Relaxed structures: I-42d CuGaTe2(103) on P63/mmc MgMoN2(10-10)

1 cell of CuGaTe2(103) on 2 of MgMoN2(10-10), with [010] along [1-210]; the film is strained by −2.9% and −3.2% in the plane and +2.7% along its normal. The learned potential PET-MAD placed the film on the substrate, for up to three pairs of terminations. DFT then relaxed up to 6 Å on each side of the interface, with the rest of the substrate held and the rest of the film rigid, and the same atoms of each slab alone.

The interface (14 Cu, 14 Ga, 36 Mg, 36 Mo, 72 N and 28 Te atoms), relaxed in r2SCAN+rVV10:
200
Lattice="-5.8126 0 0 -2.9063 -10.5045 0 0 0 61.44" pbc="T T F"
Mo -5.816 -2.627 6.94
Mo -2.91 -2.627 6.94
N -4.361 -3.933 7.564
N -1.455 -3.933 7.564
N -4.36 -1.322 7.568
N -1.454 -1.322 7.568
Mg -5.813 -10.447 8.392
Mg -2.906 -10.447 8.392
Mg -5.813 -5.308 8.394
Mg -2.907 -5.308 8.394
N -7.267 -9.179 9.238
N -4.36 -9.179 9.238
N -7.267 -6.579 9.237
N -4.361 -6.579 9.237
Mo -4.359 -2.627 9.29
Mo -1.453 -2.627 9.29
Mo -5.809 -7.879 10.008
Mo -2.903 -7.879 10.008
N -5.813 -3.909 10.103
N -2.907 -3.909 10.103
N -5.813 -1.344 10.102
N -2.906 -1.344 10.102
Mg -7.265 -10.48 10.906
Mg -4.358 -10.48 10.906
Mg -7.266 -5.276 10.907
Mg -4.36 -5.276 10.907
N -5.811 -9.145 11.754
N -2.905 -9.145 11.754
N -5.812 -6.611 11.752
N -2.906 -6.611 11.752
Mo -5.812 -2.627 11.764
Mo -2.906 -2.627 11.764
Mo -7.266 -7.878 12.582
Mo -4.359 -7.878 12.582
N -4.359 -3.918 12.582
N -1.453 -3.918 12.582
N -4.359 -1.334 12.582
N -1.453 -1.334 12.582
Mg -5.813 -5.252 13.421
Mg -2.906 -5.252 13.421
Mg -2.906 0 13.421
Mg 0 0 13.421
N -7.266 -9.171 14.259
N -4.359 -9.171 14.259
N -7.266 -6.586 14.259
N -4.359 -6.586 14.259
Mo -4.359 -2.626 14.259
Mo -1.453 -2.626 14.259
Mo -5.813 -7.878 15.098
Mo -2.906 -7.878 15.098
N -5.813 -3.918 15.098
N -2.906 -3.918 15.098
N -5.813 -1.334 15.098
N -2.906 -1.334 15.098
Mg -4.359 -5.252 15.938
Mg -1.453 -5.252 15.938
Mg -4.359 0 15.938
Mg -1.453 0 15.938
N -5.813 -9.171 16.776
N -2.906 -9.171 16.776
N -5.813 -6.586 16.776
N -2.906 -6.586 16.776
Mo -5.813 -2.626 16.776
Mo -2.906 -2.626 16.776
Mo -7.266 -7.878 17.615
Mo -4.359 -7.878 17.615
N -4.359 -3.918 17.615
N -1.453 -3.918 17.615
N -4.359 -1.334 17.615
N -1.453 -1.334 17.615
Mg -5.813 -5.252 18.454
Mg -2.906 -5.252 18.454
Mg -2.906 0 18.454
Mg 0 0 18.454
N -7.266 -9.171 19.293
N -4.359 -9.171 19.293
N -7.266 -6.586 19.293
N -4.359 -6.586 19.293
Mo -4.359 -2.626 19.293
Mo -1.453 -2.626 19.293
Mo -5.813 -7.878 20.132
Mo -2.906 -7.878 20.132
N -5.813 -3.918 20.132
N -2.906 -3.918 20.132
N -5.813 -1.334 20.132
N -2.906 -1.334 20.132
Mg -4.359 -5.252 20.971
Mg -1.453 -5.252 20.971
Mg -4.359 0 20.971
Mg -1.453 0 20.971
N -5.813 -9.171 21.81
N -2.906 -9.171 21.81
N -5.813 -6.586 21.81
N -2.906 -6.586 21.81
Mo -5.813 -2.626 21.81
Mo -2.906 -2.626 21.81
Mo -7.266 -7.878 22.649
Mo -4.359 -7.878 22.649
N -4.359 -3.918 22.649
N -1.453 -3.918 22.649
N -4.359 -1.334 22.649
N -1.453 -1.334 22.649
Mg -5.813 -5.252 23.488
Mg -2.906 -5.252 23.488
Mg -2.906 0 23.488
Mg 0 0 23.488
N -7.265 -9.166 24.314
N -4.358 -9.166 24.316
N -7.264 -6.589 24.314
N -4.359 -6.59 24.315
Mo -4.358 -2.627 24.337
Mo -1.452 -2.627 24.337
Mo -5.813 -7.878 25.146
Mo -2.902 -7.875 25.145
N -5.81 -3.899 25.174
N -2.903 -3.9 25.17
N -5.811 -1.358 25.175
N -2.904 -1.358 25.175
Mg -7.259 -5.242 26.022
Mg -4.358 -5.243 26.018
Mg -4.36 -0.019 26.019
Mg -1.448 -0.017 26.02
N -5.815 -9.161 26.805
N -2.896 -9.156 26.805
N -5.814 -6.601 26.821
N -2.898 -6.595 26.819
Mo -5.811 -2.633 26.909
Mo -2.904 -2.639 26.911
Mo -7.264 -7.88 27.637
Mo -4.354 -7.882 27.617
N -4.344 -3.939 27.653
N -1.451 -3.939 27.66
N -4.358 -1.333 27.664
N -1.45 -1.332 27.664
Mg -2.907 -0.075 28.528
Mg -5.789 -5.164 28.601
Mg -2.905 -5.198 28.552
Mg -5.809 -0.095 28.579
N -4.358 -9.168 29.224
N -7.264 -9.174 29.305
N -4.351 -6.642 29.317
N -7.259 -6.614 29.374
Mo -5.789 -7.963 30.056
Mo -2.922 -7.907 30.068
Te -6.16 -3.39 31.076
Cu -7.12 -5.845 31.252
Cu -1.495 -1.374 32.019
Te -3.522 -9.543 32.224
Ga -5.267 -7.271 32.503
Te -3.182 -5.723 32.979
Ga -4.775 -3.623 33.25
Te -3.376 -1.47 33.717
Cu -7.848 -10.039 34.246
Te -6.388 -8.043 34.753
Cu -1.923 -5.972 35.163
Te -6.184 -4.027 35.499
Ga -1.957 -1.981 35.908
Te -3.296 -10.458 36.397
Ga -4.84 -8.394 36.799
Te -3.34 -6.317 37.201
Cu -4.869 -4.365 37.656
Te -3.425 -2.344 38.084
Cu -4.868 -0.319 38.512
Te -6.249 -8.873 38.966
Ga -1.935 -6.793 39.372
Te -6.172 -4.771 39.79
Ga -1.934 -2.746 40.212
Te -0.434 -0.669 40.614
Cu -4.869 -9.222 41.068
Te -3.425 -7.2 41.496
Cu -4.868 -5.176 41.924
Te -3.342 -3.225 42.379
Ga -4.841 -1.145 42.785
Te -6.172 -9.628 43.203
Ga -7.747 -7.603 43.624
Te -6.246 -5.526 44.026
Cu -1.962 -3.575 44.481
Te -0.519 -1.553 44.909
Cu -4.868 -10.033 45.337
Te -3.342 -8.082 45.791
Ga -4.841 -6.002 46.197
Te -3.266 -3.98 46.615
Ga -4.84 -1.956 47.037
Te -6.246 -10.383 47.439
Cu -7.775 -8.431 47.893
Te -6.332 -6.41 48.321
Cu -1.962 -4.385 48.749
Te -6.258 -2.408 49.234
Ga -1.955 -0.318 49.606
Te -3.237 -8.828 50.038
Ga -4.855 -6.856 50.489
Te -3.459 -4.638 50.771
Cu -4.997 -2.712 51.469
Te -3.454 -0.659 51.719
Cu -7.864 -9.126 52.3
Ga -1.508 -4.987 52.404
Te -6.139 -7.219 52.741
Ga -1.423 -0.787 53.347
Te -6.173 -3.126 53.74
Te -3.262 -9.426 54.53

The strained slab of I-42d CuGaTe2(103) alone (14 Cu, 14 Ga and 28 Te atoms), relaxed in r2SCAN+rVV10:
56
Lattice="-5.8126 0 0 -2.9063 -10.5045 0 0 0 38.4" pbc="T T F"
Te -5.634 -3.09 7.359
Te -3.142 -9.79 8.229
Cu -1.733 -4.167 8.329
Cu -1.364 -1.544 8.655
Ga -4.266 -7.994 9.509
Te -3.25 -5.594 9.605
Ga -4.892 -3.537 9.814
Te -3.28 -1.498 10.281
Cu -7.872 -10.032 10.545
Te -6.266 -8.071 11.165
Cu -1.824 -5.992 11.662
Te -6.183 -3.988 12.074
Ga -1.893 -1.919 12.463
Te -3.177 -10.413 12.845
Ga -4.771 -8.396 13.307
Te -3.27 -6.319 13.709
Cu -4.799 -4.367 14.164
Te -3.356 -2.345 14.592
Cu -4.798 -0.321 15.02
Te -6.179 -8.875 15.475
Ga -7.678 -6.795 15.88
Te -6.102 -4.773 16.299
Ga -1.864 -2.748 16.72
Te -0.364 -0.671 17.122
Cu -4.799 -9.224 17.576
Te -3.356 -7.202 18.005
Cu -4.798 -5.178 18.432
Te -3.273 -3.227 18.887
Ga -4.771 -1.147 19.293
Te -6.102 -9.63 19.711
Ga -7.677 -7.605 20.133
Te -6.177 -5.528 20.534
Cu -1.893 -3.576 20.989
Te -0.449 -1.555 21.417
Cu -4.798 -10.034 21.845
Te -3.273 -8.084 22.3
Ga -4.771 -6.004 22.705
Te -3.196 -3.982 23.124
Ga -4.771 -1.958 23.545
Te -6.177 -10.385 23.947
Cu -7.705 -8.433 24.402
Te -6.262 -6.412 24.83
Cu -1.892 -4.387 25.258
Te -6.188 -2.41 25.742
Ga -1.885 -0.32 26.115
Te -3.167 -8.83 26.547
Ga -4.786 -6.858 26.997
Te -3.389 -4.64 27.279
Cu -4.927 -2.714 27.977
Te -3.384 -0.661 28.227
Cu -7.795 -9.128 28.808
Ga -1.439 -4.989 28.912
Te -6.07 -7.221 29.249
Ga -1.353 -0.789 29.855
Te -6.103 -3.128 30.248
Te -3.192 -9.428 31.038

The interface (14 Cu, 14 Ga, 36 Mg, 36 Mo, 72 N and 28 Te atoms), relaxed in r2SCAN+rVV10:
200
Lattice="-5.8126 0 0 -2.9063 -10.5045 0 0 0 61.44" pbc="T T F"
Mo -5.816 -2.627 6.915
Mo -2.91 -2.627 6.915
N -4.361 -3.933 7.539
N -1.455 -3.933 7.539
N -4.36 -1.322 7.543
N -1.454 -1.322 7.543
Mg -5.813 -10.447 8.367
Mg -2.906 -10.447 8.367
Mg -5.813 -5.308 8.369
Mg -2.907 -5.308 8.369
N -7.267 -9.179 9.213
N -4.36 -9.179 9.213
N -7.267 -6.579 9.212
N -4.361 -6.579 9.212
Mo -4.359 -2.627 9.266
Mo -1.453 -2.627 9.266
Mo -5.809 -7.879 9.983
Mo -2.903 -7.879 9.983
N -5.813 -3.909 10.078
N -2.907 -3.909 10.078
N -5.813 -1.344 10.078
N -2.906 -1.344 10.078
Mg -7.265 -10.48 10.881
Mg -4.358 -10.48 10.881
Mg -7.266 -5.276 10.882
Mg -4.36 -5.276 10.882
N -5.811 -9.145 11.729
N -2.905 -9.145 11.729
N -5.812 -6.611 11.727
N -2.906 -6.611 11.727
Mo -5.812 -2.627 11.739
Mo -2.906 -2.627 11.739
Mo -7.266 -7.878 12.557
Mo -4.359 -7.878 12.557
N -4.359 -3.918 12.557
N -1.453 -3.918 12.557
N -4.359 -1.334 12.557
N -1.453 -1.334 12.557
Mg -5.813 -5.252 13.396
Mg -2.906 -5.252 13.396
Mg -2.906 0 13.396
Mg 0 0 13.396
N -7.266 -9.171 14.235
N -4.359 -9.171 14.235
N -7.266 -6.586 14.235
N -4.359 -6.586 14.235
Mo -4.359 -2.626 14.235
Mo -1.453 -2.626 14.235
Mo -5.813 -7.878 15.074
Mo -2.906 -7.878 15.074
N -5.813 -3.918 15.074
N -2.906 -3.918 15.074
N -5.813 -1.334 15.074
N -2.906 -1.334 15.074
Mg -4.359 -5.252 15.913
Mg -1.453 -5.252 15.913
Mg -4.359 0 15.913
Mg -1.453 0 15.913
N -5.813 -9.171 16.752
N -2.906 -9.171 16.752
N -5.813 -6.586 16.752
N -2.906 -6.586 16.752
Mo -5.813 -2.626 16.752
Mo -2.906 -2.626 16.752
Mo -7.266 -7.878 17.59
Mo -4.359 -7.878 17.59
N -4.359 -3.918 17.59
N -1.453 -3.918 17.59
N -4.359 -1.334 17.59
N -1.453 -1.334 17.59
Mg -5.813 -5.252 18.43
Mg -2.906 -5.252 18.43
Mg -2.906 0 18.43
Mg 0 0 18.43
N -7.266 -9.171 19.269
N -4.359 -9.171 19.269
N -7.266 -6.586 19.269
N -4.359 -6.586 19.269
Mo -4.359 -2.626 19.269
Mo -1.453 -2.626 19.269
Mo -5.813 -7.878 20.108
Mo -2.906 -7.878 20.108
N -5.813 -3.918 20.108
N -2.906 -3.918 20.108
N -5.813 -1.334 20.108
N -2.906 -1.334 20.108
Mg -4.359 -5.252 20.946
Mg -1.453 -5.252 20.946
Mg -4.359 0 20.946
Mg -1.453 0 20.946
N -5.813 -9.171 21.785
N -2.906 -9.171 21.785
N -5.813 -6.586 21.785
N -2.906 -6.586 21.785
Mo -5.813 -2.626 21.785
Mo -2.906 -2.626 21.785
Mo -7.266 -7.878 22.624
Mo -4.359 -7.878 22.624
N -4.359 -3.918 22.624
N -1.453 -3.918 22.624
N -4.359 -1.334 22.624
N -1.453 -1.334 22.624
Mg -5.813 -5.252 23.463
Mg -2.906 -5.252 23.463
Mg -2.906 0 23.463
Mg 0 0 23.463
N -7.266 -9.166 24.287
N -4.358 -9.165 24.285
N -7.264 -6.59 24.284
N -4.36 -6.589 24.284
Mo -4.359 -2.626 24.312
Mo -1.453 -2.626 24.312
Mo -5.811 -7.879 25.117
Mo -2.905 -7.874 25.117
N -5.811 -3.897 25.145
N -2.906 -3.897 25.146
N -5.81 -1.358 25.146
N -2.909 -1.357 25.146
Mg -4.356 -5.237 25.999
Mg -1.452 -5.242 25.996
Mg -4.37 -0.01 26.022
Mg -1.444 -0.004 26.005
N -5.807 -9.161 26.784
N -2.909 -9.147 26.776
N -5.807 -6.597 26.779
N -2.905 -6.593 26.78
Mo -5.813 -2.628 26.882
Mo -2.903 -2.626 26.885
Mo -7.263 -7.883 27.593
Mo -4.357 -7.871 27.593
N -4.361 -3.932 27.648
N -1.446 -3.932 27.634
N -4.361 -1.332 27.644
N -1.46 -1.334 27.595
Mg -5.808 -5.206 28.526
Mg -2.901 -0.081 28.547
Mg -2.897 -5.166 28.551
Mg -5.83 -0.201 28.723
N -7.304 -9.143 29.265
N -4.334 -9.129 29.253
N -7.28 -6.62 29.253
N -4.32 -6.596 29.307
Mo -2.907 -7.869 30.011
Mo -5.806 -7.891 30.075
Te -1.331 -1.698 31.014
Ga -5.596 -10.102 31.681
Ga -5.894 -6.233 32.185
Te -3.888 -8.136 32.461
Te -4.24 -4.156 32.576
Cu -5.822 -2.232 33.139
Te -4.279 -0.249 33.718
Cu -2.481 -8.714 34.592
Te -7.072 -6.552 34.591
Ga -2.952 -4.56 34.839
Te -1.23 -2.628 35.359
Ga -2.788 -0.612 35.816
Te -4.276 -8.97 36.305
Cu -5.753 -6.968 36.701
Te -4.306 -4.967 37.111
Cu -5.749 -2.942 37.539
Te -4.223 -0.992 37.994
Ga -2.816 -9.416 38.4
Te -7.053 -7.394 38.818
Ga -2.815 -5.37 39.239
Te -1.315 -3.293 39.641
Cu -2.843 -1.341 40.096
Te -4.306 -9.824 40.524
Cu -5.749 -7.799 40.952
Te -4.223 -5.849 41.406
Ga -5.722 -3.769 41.812
Te -4.146 -1.747 42.23
Ga -8.627 -10.227 42.652
Te -7.127 -8.15 43.054
Cu -2.843 -6.198 43.508
Te -1.4 -4.176 43.936
Cu -2.842 -2.152 44.364
Te -1.317 -0.201 44.819
Ga -5.722 -8.626 45.225
Te -4.146 -6.604 45.643
Ga -5.721 -4.579 46.064
Te -4.221 -2.502 46.466
Cu -5.749 -0.551 46.921
Te -7.213 -9.033 47.349
Cu -2.842 -7.009 47.777
Te -7.129 -5.058 48.231
Ga -2.816 -2.978 48.637
Te -1.24 -0.956 49.055
Ga -5.748 -9.448 49.478
Te -4.22 -7.386 49.871
Cu -5.671 -5.376 50.279
Te -4.319 -3.284 50.769
Cu -5.965 -1.349 51.371
Te -7.143 -9.887 51.643
Ga -2.906 -7.821 52.122
Te -7.105 -5.75 52.341
Ga -2.321 -3.345 52.422
Cu -5.245 -9.791 53.287
Cu -5.593 -7.226 53.587
Te -1.187 -1.555 53.716
Te -3.661 -8.298 54.575

The strained slab of I-42d CuGaTe2(103) alone (14 Cu, 14 Ga and 28 Te atoms), relaxed in r2SCAN+rVV10:
56
Lattice="-5.8126 0 0 -2.9063 -10.5045 0 0 0 38.4" pbc="T T F"
Te -1.206 -1.92 7.364
Te -4.131 -8.219 8.192
Ga -2.272 -0.07 8.551
Te -4.104 -4.128 9.174
Ga -5.294 -6.361 9.505
Cu -5.823 -2.241 9.589
Te -4.314 -0.19 10.158
Cu -2.917 -8.637 10.427
Te -7.222 -6.713 11.151
Ga -2.816 -4.492 11.428
Te -1.192 -2.522 11.851
Ga -2.83 -0.535 12.29
Te -4.203 -8.966 12.652
Cu -5.709 -7.006 13.167
Te -4.295 -4.952 13.575
Cu -5.738 -2.927 14.002
Te -4.212 -0.977 14.457
Ga -2.805 -9.401 14.863
Te -7.042 -7.379 15.281
Ga -2.804 -5.355 15.703
Te -1.304 -3.278 16.105
Cu -2.832 -1.326 16.559
Te -4.295 -9.809 16.987
Cu -5.738 -7.784 17.415
Te -4.212 -5.834 17.87
Ga -5.711 -3.754 18.275
Te -4.136 -1.732 18.694
Ga -8.616 -10.212 19.115
Te -7.116 -8.135 19.517
Cu -2.832 -6.183 19.972
Te -1.389 -4.161 20.4
Cu -2.832 -2.137 20.828
Te -1.306 -0.186 21.282
Ga -5.711 -8.611 21.688
Te -4.136 -6.589 22.106
Ga -5.71 -4.564 22.528
Te -4.21 -2.487 22.93
Cu -5.739 -0.535 23.384
Te -7.202 -9.018 23.812
Cu -2.832 -6.994 24.24
Te -7.119 -5.043 24.695
Ga -2.805 -2.963 25.1
Te -1.229 -0.941 25.519
Ga -5.737 -9.433 25.942
Te -4.209 -7.371 26.334
Cu -5.66 -5.361 26.742
Te -4.309 -3.269 27.232
Cu -5.954 -1.333 27.834
Te -7.132 -9.872 28.106
Ga -2.895 -7.806 28.585
Te -7.094 -5.735 28.804
Ga -2.311 -3.33 28.886
Cu -5.235 -9.776 29.75
Cu -5.583 -7.211 30.05
Te -1.176 -1.54 30.179
Te -3.65 -8.283 31.038
